Relaxed point defects in AuO2Ca2Cl (R-3m)

Each is one defect in a periodic cell, named by the atoms that it adds and removes. Nearby atoms may have rearranged, and its site needn't be the most stable one. Unless it was free, the lattice is the bulk crystal's, which may come from another functional.

One O vacancy (Au8Ca16Cl8O15, charge +2), loosely relaxed in r2SCAN:
47
Lattice="-9.3951 3.2546 0 -1.879 -9.7637 0 3.758 -2.1697 9.2598" pbc="T T T"
Au -1.856 -3.331 0.033
Au -9.375 -3.2 0.047
O -3.787 -6.567 1.971
O -7.515 -6.489 2.009
O -5.654 -3.259 1.997
O -1.898 -3.326 2.044
O -7.578 -0.02 1.99
O -3.83 -0.003 1.992
O -9.36 -3.226 2.052
Ca -1.925 -5.492 2.614
Ca -5.608 -5.406 2.564
Ca -7.464 -2.154 2.644
Ca -3.78 -2.189 2.552
Ca -5.711 1.079 2.552
Ca -3.98 -8.62 2.67
Ca -9.225 -5.317 2.744
Ca -0.041 -2.431 2.751
Cl -1.923 -7.725 4.491
Cl -1.853 -1.066 4.495
Cl 1.798 -1.07 4.521
Cl -5.703 -7.585 4.618
Cl -3.771 -4.369 4.614
Cl -7.49 -4.324 4.644
Cl -5.663 -1.036 4.641
Cl -0.006 -4.425 4.68
Ca -1.915 -9.794 6.637
Ca -7.565 -6.49 6.585
Ca -5.639 -3.236 6.625
Ca -3.787 -0.036 6.618
Ca -3.819 -6.515 6.673
Ca -1.901 -3.308 6.677
Ca -0.011 -6.521 6.754
Ca 1.892 -3.265 6.829
O -3.782 -8.706 7.237
O -0.04 -8.72 7.205
O -1.929 -5.478 7.232
O -3.761 -2.185 7.226
O -0.034 -2.187 7.228
O 1.888 -5.453 7.288
O -5.686 -5.389 7.293
O -5.635 1.086 7.365
Au -6.443 -7.896 8.944
Au -0.044 -8.751 9.217
Au -1.924 -5.454 9.244
Au -3.812 -2.216 9.235
Au -0.063 -2.154 9.237
Au -3.767 -8.674 9.254

One O vacancy (Au8Ca16Cl8O15, charge +1, atomic moments summing to 0.5 μB), loosely relaxed in r2SCAN:
47
Lattice="-9.3951 3.2546 0 -1.879 -9.7637 0 3.758 -2.1697 9.2598" pbc="T T T"
Au -1.879 -9.608 0.336
O -7.491 -6.509 2.003
O -3.77 -6.516 1.992
O -1.888 -3.274 1.997
O -9.372 -3.243 2.013
O -5.638 -3.248 1.989
O -7.519 -0.003 1.974
O -3.781 -0.01 1.993
Ca -0.007 -2.265 2.52
Ca -3.881 -8.627 2.589
Ca -9.268 -5.357 2.597
Ca -5.625 -5.402 2.585
Ca -1.881 -5.441 2.578
Ca -7.493 -2.161 2.602
Ca -3.767 -2.181 2.584
Ca -5.648 1.081 2.576
Cl -1.884 -7.675 4.525
Cl -1.808 -1.05 4.504
Cl 1.831 -1.067 4.539
Cl -5.675 -7.613 4.646
Cl -3.753 -4.35 4.613
Cl -7.499 -4.339 4.625
Cl 0.012 -4.333 4.602
Cl -5.63 -1.034 4.661
Ca -1.897 -9.769 6.649
Ca 0.007 -6.518 6.648
Ca -1.86 -3.27 6.619
Ca -7.523 -6.518 6.683
Ca -3.76 -6.507 6.66
Ca -5.624 -3.266 6.662
Ca 1.89 -3.256 6.736
Ca -3.787 0.014 6.745
O -3.767 -8.68 7.232
O -0.011 -8.698 7.219
O -5.649 -5.443 7.245
O -1.87 -5.435 7.214
O 1.885 -5.437 7.236
O -3.731 -2.174 7.207
O 0 -2.169 7.225
O -5.654 1.103 7.497
Au -3.756 -8.677 9.246
Au -0.004 -8.718 9.233
Au -1.875 -5.427 9.231
Au 1.88 -5.44 9.244
Au -3.744 -2.176 9.218
Au -0.007 -2.172 9.238
Au -5.647 -5.453 9.257

One Cl vacancy (Au8Ca16Cl7O16, charge -1), loosely relaxed in r2SCAN:
47
Lattice="-9.3951 3.2546 0 -1.879 -9.7637 0 3.758 -2.1697 9.2598" pbc="T T T"
Au -1.904 -9.748 0.012
Au -3.765 -0.013 0.002
O -1.926 -9.736 2.036
O -7.529 -6.511 2.02
O -3.736 -6.508 1.991
O -5.628 -3.311 2.005
O -1.869 -3.261 2.007
O -9.392 -3.246 2.001
O -7.478 0.025 2.022
O -3.761 -0.022 2.017
Ca -9.405 -5.424 2.574
Ca -1.876 -5.431 2.594
Ca -7.494 -2.171 2.551
Ca -3.765 -2.188 2.582
Ca 0.012 -2.156 2.572
Ca -3.827 -8.643 2.703
Ca -5.634 -5.509 2.679
Ca -5.573 1.119 2.703
Cl -1.806 -7.59 4.624
Cl -7.549 -4.286 4.614
Cl -3.72 -4.284 4.624
Cl -0.002 -4.34 4.622
Cl -5.676 -1.14 4.618
Cl -1.85 -1.14 4.628
Cl 1.808 -1.088 4.619
Ca -7.446 -6.544 6.537
Ca -3.823 -6.546 6.541
Ca -3.763 0.084 6.562
Ca -1.869 -9.763 6.667
Ca -0.013 -6.525 6.672
Ca -1.902 -3.254 6.689
Ca -5.633 -3.233 6.657
Ca 1.875 -3.25 6.652
O -3.747 -8.681 7.223
O 0.048 -8.71 7.207
O -5.635 -5.398 7.225
O -1.918 -5.448 7.22
O 1.868 -5.42 7.238
O -0.006 -2.177 7.24
O -3.767 -2.114 7.235
O -5.659 1.086 7.25
Au 0.033 -8.694 9.23
Au -1.887 -5.46 9.242
Au -5.642 -5.413 9.24
Au -3.756 -8.678 9.252
Au 1.881 -5.427 9.253
Au -3.747 -2.138 9.258

One Ca vacancy (Au8Ca15Cl8O16, charge -2), relaxed in r2SCAN:
47
Lattice="-9.3951 3.2546 0 -1.879 -9.7637 0 3.758 -2.1697 9.2598" pbc="T T T"
Au -9.393 3.235 0.004
Au -7.692 -6.418 0.075
Au -3.575 -6.41 0.057
Au -3.773 -0.177 0.077
O -1.878 -9.769 2.027
O -9.378 -3.273 1.985
O -1.854 -3.254 1.997
O -5.628 -3.246 1.996
O -7.543 0 2.006
O -7.533 -6.49 2.095
O -3.767 -6.528 2.075
O -3.761 0.022 2.096
Ca -5.638 -5.426 2.537
Ca -7.514 -2.175 2.549
Ca -3.749 -8.687 2.63
Ca -1.868 -5.441 2.55
Ca -3.738 -2.163 2.574
Ca -0.002 -2.154 2.642
Ca -5.656 1.098 2.567
Ca -9.414 -5.426 2.653
Cl -5.638 -7.592 4.596
Cl -1.848 -7.536 4.597
Cl -7.492 -4.312 4.587
Cl -3.783 -4.329 4.576
Cl -0.002 -4.343 4.576
Cl -5.663 -1.111 4.587
Cl -1.912 -1.121 4.604
Cl -7.47 2.144 4.607
Ca -3.721 -6.554 6.588
Ca -7.483 -6.538 6.647
Ca -1.911 -3.224 6.618
Ca 1.866 -3.197 6.614
Ca -3.748 -0.025 6.616
Ca -0.008 -6.471 6.658
Ca -5.678 -3.275 6.651
O -5.579 -5.43 7.199
O -1.912 -5.399 7.221
O 1.901 -5.372 7.21
O -3.813 -2.191 7.236
O -5.628 1.054 7.25
O -4.078 -8.519 7.372
O 0.379 -8.465 7.359
O -0.03 -2.545 7.377
Au -5.587 -5.435 9.219
Au -1.896 -5.411 9.233
Au 1.918 -5.392 9.231
Au -3.801 -2.18 9.248

One Ca vacancy (Au8Ca15Cl8O16, charge -1, atomic moments summing to 0.9 μB), relaxed in r2SCAN:
47
Lattice="-9.3951 3.2546 0 -1.879 -9.7637 0 3.758 -2.1697 9.2598" pbc="T T T"
Au -3.603 -6.426 0.045
Au -9.387 3.235 0.003
Au -7.666 -6.432 0.06
Au -3.769 -0.147 0.066
O -1.872 -9.763 2.023
O -3.767 -6.528 2.039
O -9.385 -3.278 1.99
O -1.862 -3.256 2
O -5.623 -3.248 1.994
O -7.537 0.002 2
O -7.528 -6.497 2.055
O -3.757 0.026 2.061
Ca -7.515 -2.176 2.544
Ca -3.735 -8.693 2.643
Ca -5.638 -5.414 2.562
Ca -1.858 -5.434 2.576
Ca -3.738 -2.169 2.591
Ca -0.003 -2.156 2.632
Ca -5.663 1.087 2.589
Ca -9.417 -5.423 2.675
Cl -5.627 -7.598 4.591
Cl -1.86 -7.539 4.608
Cl -7.496 -4.322 4.598
Cl -3.785 -4.332 4.583
Cl 0.004 -4.329 4.583
Cl -5.661 -1.112 4.589
Cl -1.913 -1.112 4.604
Cl -7.472 2.147 4.613
Ca -7.472 -6.557 6.629
Ca -3.717 -6.526 6.587
Ca -0.019 -6.446 6.637
Ca -1.919 -3.218 6.602
Ca 1.881 -3.205 6.612
Ca -3.755 -0.046 6.601
Ca -5.687 -3.281 6.667
O -5.59 -5.446 7.209
O -1.907 -5.381 7.223
O 1.885 -5.372 7.22
O -3.814 -2.196 7.232
O -5.614 1.047 7.248
O -4.051 -8.531 7.383
O 0.359 -8.473 7.373
O -0.026 -2.51 7.39
Au -5.6 -5.443 9.227
Au -1.891 -5.407 9.234
Au 1.898 -5.393 9.238
Au -3.799 -2.181 9.244

One Au vacancy (Au7Ca16Cl8O16, charge -1), relaxed in r2SCAN:
47
Lattice="-9.3951 3.2546 0 -1.879 -9.7637 0 3.758 -2.1697 9.2598" pbc="T T T"
Au -7.478 -6.515 0
Au -5.637 -3.255 0
Au -1.89 -3.277 0.001
Au -9.384 -3.23 -0.001
Au -7.508 -0.033 0.011
Au -3.795 0.007 0
O -7.504 -6.534 2.012
O -3.747 -6.483 2.003
O -5.642 -3.266 2.016
O -1.894 -3.256 2.013
O -9.399 -3.243 2.012
O -7.501 -0.007 2.024
O -3.782 -0.007 2.013
O -1.89 -9.758 2.078
Ca -3.708 -8.707 2.521
Ca -9.456 -5.467 2.519
Ca -0.001 -2.093 2.538
Ca -5.641 -5.44 2.603
Ca -1.871 -5.416 2.606
Ca -7.521 -2.175 2.611
Ca -3.764 -2.168 2.595
Ca -5.636 1.08 2.642
Cl -0.001 -10.847 4.629
Cl -5.59 -7.581 4.613
Cl -1.875 -7.553 4.642
Cl -7.52 -4.351 4.625
Cl -3.758 -4.339 4.63
Cl 0.005 -4.327 4.635
Cl -5.64 -1.126 4.618
Cl -1.924 -1.096 4.647
Ca -1.88 -9.759 6.619
Ca 0.007 -6.503 6.649
Ca -7.516 -6.583 6.722
Ca -3.751 -6.508 6.665
Ca -5.646 -3.262 6.654
Ca -1.875 -3.236 6.657
Ca 1.944 -3.209 6.74
Ca -3.807 0.028 6.737
O -3.734 -8.67 7.246
O -0.016 -8.67 7.237
O -5.622 -5.422 7.247
O -1.872 -5.411 7.243
O 1.883 -5.433 7.248
O -0.011 -2.145 7.247
O -5.624 1.083 7.182
O -3.769 -2.195 7.258
Au -0.008 -8.644 9.249

One interstitial O atom (Au8Ca16Cl8O17, charge -2), relaxed in r2SCAN:
49
Lattice="-9.3951 3.2546 0 -1.879 -9.7637 0 3.758 -2.1697 9.2598" pbc="T T T"
Au -7.443 -6.479 0.032
Au -2.379 -3.014 0.013
Au -9.445 -3.802 0.053
Au -7.056 0.251 0.065
O -9.434 -1.108 0.845
O -5.754 -3.184 1.943
O -1.871 -9.904 1.991
O -3.745 -6.485 1.977
O -2.264 -3.088 2.039
O -3.681 0.054 2.012
O -7.386 -6.488 2.053
Ca -1.746 -5.319 2.123
O -9.482 -3.65 2.073
Ca -0.05 -2.432 2.099
Ca -7.769 -2.092 2.103
O -7.225 0.166 2.085
Ca -3.656 -8.675 2.555
Ca -5.576 -5.312 2.631
Ca -9.369 -5.672 2.74
Ca -3.985 -2.053 2.769
Ca -5.46 1.16 2.774
Cl -0.005 -4.341 4.433
Cl -1.905 -7.663 4.649
Cl -7.506 -4.393 4.642
Cl -5.532 -7.546 4.667
Cl -3.779 -4.335 4.658
Cl 1.887 -1.132 4.722
Cl -5.629 -1 4.741
Cl -1.878 -1.034 4.66
Ca 0.031 -6.507 6.487
Ca -1.882 -3.249 6.531
Ca -7.508 -6.476 6.623
Ca -3.729 -6.477 6.643
Ca 1.886 -3.267 6.632
Ca -1.891 -9.771 6.675
Ca -3.736 0.01 6.672
O -0.009 -8.65 7.213
O -1.815 -5.41 7.164
O -0.008 -2.197 7.215
O -5.634 1.11 7.224
O -3.738 -8.645 7.267
O -5.625 -5.521 7.329
O 1.785 -5.394 7.282
O -3.64 -2.125 7.327
Ca -5.63 -3.252 7.865
Au -0.027 -8.662 9.225
Au -1.87 -5.391 9.188
Au 0.025 -2.166 9.247
Au -5.624 1.059 9.238

One interstitial O atom (Au8Ca16Cl8O17, charge -1, atomic moments summing to 0.9 μB), loosely relaxed in r2SCAN:
49
Lattice="-9.3951 3.2546 0 -1.879 -9.7637 0 3.758 -2.1697 9.2598" pbc="T T T"
Au -11.235 -6.491 0.001
Au -7.504 -6.458 0.033
Au -2.175 -2.989 0.022
Au -7.249 0.254 0.031
Au -9.398 -3.714 0.11
O -9.489 -1.531 0.547
O -1.861 -9.798 2.018
O -3.743 -6.451 1.979
O -5.716 -3.18 1.967
O -2.071 -3.077 2.037
O -3.705 0.031 2.011
O -7.389 0.176 2.043
O -7.425 -6.495 2.051
O -9.423 -3.598 2.127
Ca -1.761 -5.336 2.201
Ca -7.7 -2.089 2.183
Ca -0.039 -2.22 2.447
Ca -3.701 -8.635 2.549
Ca -5.6 -5.328 2.622
Ca -3.893 -2.095 2.732
Ca -5.528 1.123 2.689
Ca -9.352 -5.622 2.798
Cl 0.001 -4.363 4.465
Cl -5.576 -7.563 4.634
Cl -3.751 -4.341 4.637
Cl -1.849 -1.043 4.639
Cl -1.907 -7.645 4.655
Cl -7.46 -4.367 4.688
Cl 1.861 -1.143 4.7
Cl -5.641 -1.022 4.676
Ca 0.02 -6.504 6.537
Ca -7.515 -6.499 6.634
Ca -3.72 -6.5 6.62
Ca -1.876 -3.254 6.571
Ca 1.882 -3.254 6.634
Ca -3.757 0.023 6.642
Ca -1.901 -9.761 6.709
O -0.003 -8.659 7.217
O -1.834 -5.415 7.194
O -0.011 -2.189 7.226
O -5.637 1.102 7.245
O -3.767 -8.648 7.27
O 1.795 -5.374 7.275
O -3.668 -2.113 7.282
O -5.616 -5.578 7.355
Ca -5.638 -3.287 7.543
Au -0.021 -8.65 9.227
Au -1.866 -5.392 9.212
Au 0.014 -2.179 9.25

One interstitial Cl atom (Au8Ca16Cl9O16, charge +1), loosely relaxed in r2SCAN:
49
Lattice="-9.3951 3.2546 0 -1.879 -9.7637 0 3.758 -2.1697 9.2598" pbc="T T T"
Au -1.955 -9.737 0.031
Au -9.439 -3.237 0.02
Au -5.477 -3.064 0.047
O -7.613 -6.449 1.793
O -1.927 -9.735 2.034
O -3.753 -6.509 1.977
O -9.413 -3.252 2.022
O -1.923 -3.263 2.007
O -5.619 -3.112 2.044
O -7.614 -0.077 1.985
O -3.743 0.008 1.993
Ca -5.717 1.041 2.243
Ca -5.637 -5.327 2.254
Ca -3.784 -8.648 2.637
Ca -9.452 -5.402 2.632
Ca -1.892 -5.419 2.609
Ca -0.049 -2.17 2.557
Ca -7.552 -2.186 2.683
Ca -3.726 -2.125 2.686
Cl -6.232 -7.249 4.109
Cl 1.826 -1.121 4.549
Cl -3.781 -4.455 4.626
Cl -7.556 -4.307 4.577
Cl 0.005 -4.339 4.605
Cl -1.855 -1.134 4.625
Cl -1.814 -7.535 4.66
Cl -5.565 -1 4.673
Cl -4.806 -8.086 5.706
Ca -1.754 -9.783 6.512
Ca -5.713 -3.32 6.496
Ca -1.785 -3.205 6.539
Ca -7.498 -6.558 6.649
Ca 0.092 -6.521 6.648
Ca 1.838 -3.267 6.597
O -3.714 -8.706 7.097
Ca -3.606 -6.153 7.062
Ca -3.981 -0.315 7.1
O 0.046 -8.699 7.215
O 1.938 -5.407 7.236
O -3.781 -2.497 7.243
O 0.028 -2.109 7.229
O -5.685 -5.404 7.262
O -1.628 -5.273 7.301
O -5.717 1.053 7.275
Au -3.949 -8.56 9.102
Au 0.033 -8.708 9.224
Au 0.036 -2.145 9.237
Au 1.886 -5.422 9.252
Au -3.826 -2.424 9.253

One interstitial Cl atom (Au8Ca16Cl9O16, charge -1), relaxed in r2SCAN:
49
Lattice="-9.3951 3.2546 0 -1.879 -9.7637 0 3.758 -2.1697 9.2598" pbc="T T T"
Au -1.894 -9.742 0.025
Au -7.527 -6.508 0.013
Au -8.844 -3.524 0.019
Au -5.634 -3.266 0.044
Au -1.835 -2.674 -0.001
Au -7.498 -0.006 0.029
O -1.887 -9.762 2.041
O -3.875 -6.558 2.01
O -7.512 -6.498 2.044
O -9.264 -3.3 2.03
O -1.867 -3.144 2.002
O -7.504 -0.004 2.042
O -3.776 -0.011 2.003
O -5.655 -3.264 2.067
Ca -1.875 -5.43 2.339
Ca -3.787 -8.698 2.612
Ca -9.39 -5.435 2.612
Ca -3.773 -2.165 2.6
Ca 0.015 -2.161 2.637
Ca -5.621 1.095 2.588
Ca -5.66 -5.424 2.687
Ca -7.492 -2.157 2.706
Cl -1.85 -7.584 4.54
Cl -9.384 -7.551 4.592
Cl -5.671 -7.621 4.646
Cl -0.038 -4.352 4.594
Cl -3.711 -4.344 4.584
Cl -5.608 -1.066 4.64
Cl -1.944 -1.099 4.621
Cl -7.494 -4.335 4.815
Ca -3.601 -6.6 6.538
Ca 1.869 -3.089 6.549
Ca -2.011 -9.834 6.554
Ca -1.913 -3.317 6.652
Ca -3.814 0.001 6.709
Ca 0.112 -6.534 6.932
Ca -7.477 -6.397 6.921
Ca -5.672 -3.29 6.903
O -0.235 -8.808 7.22
O -3.807 -8.715 7.245
O -5.341 -5.543 7.236
O 1.929 -5.132 7.224
O -0.077 -2.202 7.211
O -1.806 -5.459 7.28
O -3.76 -2.185 7.271
O -5.642 1.167 7.265
Cl 1.902 -7.603 8.834
Au -0.044 -2.194 9.236
Au -0.516 -8.948 9.258

One interstitial Ca atom (Au8Ca17Cl8O16, charge +2), loosely relaxed in r2SCAN:
49
Lattice="-9.3951 3.2546 0 -1.879 -9.7637 0 3.758 -2.1697 9.2598" pbc="T T T"
Au -11.248 -6.482 0.025
Au -7.597 -6.514 0.01
Au -3.707 -6.496 0.019
Au -5.612 -3.249 0.01
Ca -9.377 -1.082 0.904
O -1.752 -3.314 1.944
O -7.608 -0.054 1.949
O -1.871 -9.719 2.045
O -7.595 -6.529 2.023
O -3.745 -6.515 2.035
O -5.588 -3.275 2.033
O -9.373 -3.125 1.957
O -3.818 -0.053 2.011
Ca -3.818 -8.697 2.542
Ca -5.67 -5.478 2.517
Ca -9.402 -5.362 2.603
Ca -3.697 -2.204 2.585
Ca -5.667 1.071 2.599
Ca -7.343 -2.244 2.843
Ca -2.001 -5.51 2.869
Ca 0.02 -1.988 2.86
Cl -5.642 -7.59 4.581
Cl -7.508 -4.367 4.635
Cl -3.79 -4.321 4.639
Cl 0.011 -4.336 4.6
Cl -5.602 -1.06 4.648
Cl -1.901 -1.062 4.626
Cl -1.872 -7.65 4.66
Cl -9.364 -7.565 4.661
Ca -7.526 -6.524 6.634
Ca -3.733 -6.527 6.629
Ca -1.85 -3.27 6.629
Ca -5.628 -3.243 6.582
Ca -3.752 0.062 6.613
Ca -0.032 -6.534 6.654
Ca 1.894 -3.203 6.656
Ca -1.88 -9.761 6.775
O -5.627 -5.463 7.2
O 1.835 -5.39 7.183
O -0.002 -2.187 7.247
O -3.705 -2.122 7.186
O -3.769 -8.665 7.262
O 0.025 -8.68 7.272
O -1.881 -5.423 7.257
O -5.623 1.097 7.274
Au -5.621 -5.753 9.181
Au 1.607 -5.252 9.168
Au -3.463 -1.986 9.169
Au -0.046 -2.227 9.258

One interstitial Ca atom (Au8Ca17Cl8O16, charge +1, atomic moments summing to 0.7 μB), loosely relaxed in r2SCAN:
49
Lattice="-9.3951 3.2546 0 -1.879 -9.7637 0 3.758 -2.1697 9.2598" pbc="T T T"
Au -3.787 -6.547 0.038
Au -7.582 -6.27 0.01
Au -1.978 -3.264 0.02
Au -3.574 -0.136 0.026
Au -5.74 -3.269 0.056
Ca -8.488 -0.416 0.071
Au -0.043 -0.127 0.068
O -7.595 -6.482 2.023
O -3.785 -6.545 2.045
O -9.41 -3.269 2.002
O -1.88 -3.265 2.033
O -3.764 -0.044 2.04
O -1.938 -9.857 2.079
O -5.707 -3.272 2.07
O -7.725 -0.106 2.084
Ca -5.759 1.033 2.545
Ca -9.476 -5.451 2.628
Ca -5.687 -5.468 2.589
Ca -1.909 -5.461 2.603
Ca -3.794 -2.204 2.595
Ca -3.796 -8.709 2.654
Ca -7.562 -2.227 2.799
Ca -0.061 -2.185 2.903
Cl -5.721 -7.616 4.632
Cl -7.631 -4.428 4.642
Cl -3.768 -4.368 4.581
Cl -5.655 -1.068 4.612
Cl -1.909 -7.625 4.654
Cl -0.083 -4.429 4.728
Cl -1.942 -1.099 4.727
Cl 1.868 -1.096 4.697
Ca -5.731 -3.318 6.35
Ca -3.804 -6.461 6.597
Ca -3.791 -0.019 6.645
Ca -7.56 -6.561 6.728
Ca -0.07 -6.552 6.747
Ca -1.935 -3.278 6.681
Ca 1.901 -3.325 6.659
Ca -1.94 -9.797 6.765
O -3.81 -8.566 7.244
O -5.686 -5.386 7.242
O -0.045 -8.727 7.288
O 1.883 -5.506 7.269
O -1.941 -5.426 7.302
O -3.946 -2.266 7.262
O 0.063 -2.267 7.258
O -5.649 1.023 7.315
Au -2.285 -1.312 8.886
Au -5.652 -5.447 9.252

One interstitial Au atom (Au9Ca16Cl8O16, charge +1), loosely relaxed in r2SCAN:
49
Lattice="-9.3951 3.2546 0 -1.879 -9.7637 0 3.758 -2.1697 9.2598" pbc="T T T"
Au -11.23 -6.459 0.009
Au -7.558 -6.515 0.037
Au -9.415 -3.63 0.015
Au -5.56 -3.218 0.004
Au -2.257 -3.1 0.007
Au -3.81 -0.043 0.029
Au -7.153 0.188 0.004
Au -9.38 -1.058 0.279
O -1.861 -9.781 2.023
O -3.745 -6.504 2.014
O -9.402 -3.39 2.031
O -5.632 -3.226 2.021
O -2.016 -3.207 2.022
O -3.768 0.004 2.041
O -7.389 0.068 2.022
O -7.515 -6.508 2.05
Ca -3.744 -8.682 2.566
Ca -5.625 -5.409 2.558
Ca -1.89 -5.44 2.614
Ca -7.511 -2.177 2.586
Ca -0.009 -2.172 2.586
Ca -9.394 -5.504 2.727
Ca -3.821 -2.121 2.732
Ca -5.568 1.13 2.729
Cl -5.597 -7.57 4.639
Cl -1.897 -7.601 4.644
Cl -7.481 -4.323 4.646
Cl 0.007 -4.338 4.555
Cl -1.85 -1.067 4.629
Cl -3.772 -4.347 4.661
Cl -5.67 -1.091 4.693
Cl 1.852 -1.116 4.672
Ca -7.533 -6.513 6.63
Ca -0.022 -6.537 6.608
Ca -5.63 -3.253 6.644
Ca -1.846 -3.266 6.602
Ca -3.743 0.04 6.637
Ca -1.896 -9.773 6.727
Ca -3.723 -6.516 6.67
Ca 1.882 -3.227 6.687
O -0.002 -8.686 7.246
O -1.846 -5.415 7.25
O -3.765 -8.669 7.283
O -5.635 -5.5 7.273
O 1.793 -5.397 7.265
O -0.01 -2.191 7.273
O -3.664 -2.122 7.26
O -5.622 1.103 7.257
Au 0.011 -8.675 9.258

O in place of one Ca atom (Au8Ca15Cl8O17, charge -2), loosely relaxed in r2SCAN:
48
Lattice="-9.3951 3.2546 0 -1.879 -9.7637 0 3.758 -2.1697 9.2598" pbc="T T T"
Au -9.365 3.182 0.009
Au -3.484 -6.439 0.053
Au -3.753 -0.186 0.078
Au -7.865 -6.326 0.255
O -1.82 -9.782 2.037
O -9.313 -3.319 1.981
O -5.581 -3.278 1.969
O -1.794 -3.292 1.965
O -7.494 -0.033 1.987
O -3.716 -6.564 2.069
O -3.723 0.003 2.098
O -7.469 -6.529 2.181
Ca -1.801 -5.471 2.52
Ca -7.462 -2.209 2.54
Ca -3.682 -2.197 2.521
Ca -3.702 -8.723 2.646
Ca -5.569 -5.441 2.558
Ca 0.047 -2.18 2.624
Ca -5.622 1.049 2.602
Ca -9.379 -5.444 2.753
Cl -3.731 -4.348 4.549
Cl -1.88 -1.23 4.525
Cl -5.636 -7.591 4.563
Cl -1.755 -7.517 4.553
Cl 0.056 -4.365 4.556
Cl -7.421 -4.323 4.598
Cl -5.623 -1.143 4.565
Cl -7.435 2.12 4.628
Ca -3.635 -6.561 6.474
Ca -3.722 -0.092 6.496
Ca 0.055 -6.509 6.641
Ca -1.866 -3.26 6.596
Ca 1.872 -3.209 6.603
O -3.603 -8.823 6.71
Ca -7.338 -6.609 6.72
Ca -5.638 -3.281 6.653
O -5.463 -5.412 7.196
O -1.853 -5.441 7.199
O 1.934 -5.378 7.19
O -3.757 -2.21 7.218
O -5.61 0.964 7.254
O 0.535 -8.479 7.365
O -0.014 -2.552 7.384
O -4.633 -8.194 7.633
Au -1.856 -5.456 9.208
Au -5.49 -5.439 9.215
Au 1.957 -5.408 9.205
Au -3.743 -2.197 9.229

O in place of one Ca atom (Au8Ca15Cl8O17, charge -4), loosely relaxed in r2SCAN:
48
Lattice="-9.3951 3.2546 0 -1.879 -9.7637 0 3.758 -2.1697 9.2598" pbc="T T T"
Au -0.184 -0.156 0.031
Au -9.055 -3.287 0.105
Ca -5.609 -5.54 1.226
O -5.64 -3.252 1.849
O -7.604 -6.571 1.893
O -3.681 -6.615 1.881
O -1.884 -3.281 2.019
O -7.568 -0.071 1.955
O -3.793 -0.03 2.026
O -1.921 -9.781 2.056
O -9.435 -3.296 2.1
Ca -5.695 1.059 2.523
Ca -3.808 -8.698 2.621
Ca -7.51 -2.26 2.569
Ca -3.799 -2.224 2.569
Ca -0.004 -2.196 2.608
Ca -9.396 -5.466 2.704
Ca -1.929 -5.456 2.688
Cl -5.753 -7.677 4.446
Cl -7.546 -4.313 4.518
Cl -3.836 -4.339 4.507
Cl -0.041 -4.299 4.509
Cl -5.792 -1.165 4.498
Cl -7.516 2.104 4.54
Cl -1.897 -7.624 4.646
Cl -2.005 -1.067 4.568
Ca -2.058 -3.141 6.496
Ca -4.093 -0.252 6.46
Ca 1.578 -3.216 6.586
Ca -5.97 -3.582 6.773
Ca -6.688 -6.924 6.966
Ca -3.22 -6.847 7.048
Ca -0.044 -6.812 6.992
O -1.652 -5.153 7.081
O 1.766 -5.348 7.244
O -4.07 -2.329 7.186
O -4.845 -8.402 7.284
O -0.224 -2.229 7.273
O -5.879 0.847 7.27
O 1.539 -8.372 7.382
O -4.969 -5.468 7.378
O -1.631 -7.713 8.333
Au -1.765 -5.013 9.106
Au -4.482 -8.705 9.224
Au -3.935 -2.277 9.194
Au -0.123 -2.214 9.248
Au 0.899 -8.712 9.256
Au 1.837 -5.357 9.254

O in place of one Ca atom (Au8Ca15Cl8O17, charge -1, atomic moments summing to 0.9 μB), loosely relaxed in r2SCAN:
48
Lattice="-9.3951 3.2546 0 -1.879 -9.7637 0 3.758 -2.1697 9.2598" pbc="T T T"
Au -3.564 -6.499 0.031
Au -3.726 -0.115 0.057
Au -7.881 -6.31 0.292
O -1.823 -9.777 2.019
O -3.726 -6.57 2.015
O -9.322 -3.309 1.979
O -5.571 -3.276 1.964
O -1.806 -3.294 1.964
O -7.484 -0.028 1.985
O -3.707 0.018 2.043
O -7.459 -6.539 2.213
Ca -1.798 -5.466 2.528
Ca -7.461 -2.206 2.53
Ca -3.683 -2.202 2.537
Ca -5.58 -5.429 2.582
Ca 0.049 -2.179 2.61
Ca -5.627 1.047 2.629
Ca -3.674 -8.727 2.689
Ca -9.377 -5.442 2.749
Cl -1.772 -7.493 4.544
Cl -1.886 -1.224 4.514
Cl -5.609 -7.603 4.569
Cl -3.72 -4.353 4.55
Cl 0.055 -4.365 4.566
Cl -7.431 -4.322 4.616
Cl -5.6 -1.147 4.566
Cl -7.433 2.114 4.64
Ca -3.642 -6.547 6.504
Ca -3.673 -0.091 6.505
Ca 0.027 -6.516 6.611
Ca -1.867 -3.243 6.569
Ca 1.918 -3.243 6.581
Ca -7.342 -6.638 6.688
Ca -5.634 -3.277 6.66
O -3.553 -8.811 6.751
O -5.51 -5.415 7.199
O -1.837 -5.408 7.195
O 1.899 -5.407 7.196
O -3.741 -2.217 7.214
O -5.589 0.948 7.238
O 0.427 -8.553 7.374
O 0.019 -2.488 7.396
O -4.595 -8.203 7.656
Au -5.528 -5.435 9.215
Au -1.842 -5.432 9.205
Au 1.931 -5.425 9.208
Au -3.732 -2.199 9.227
Au -5.604 1.003 9.255
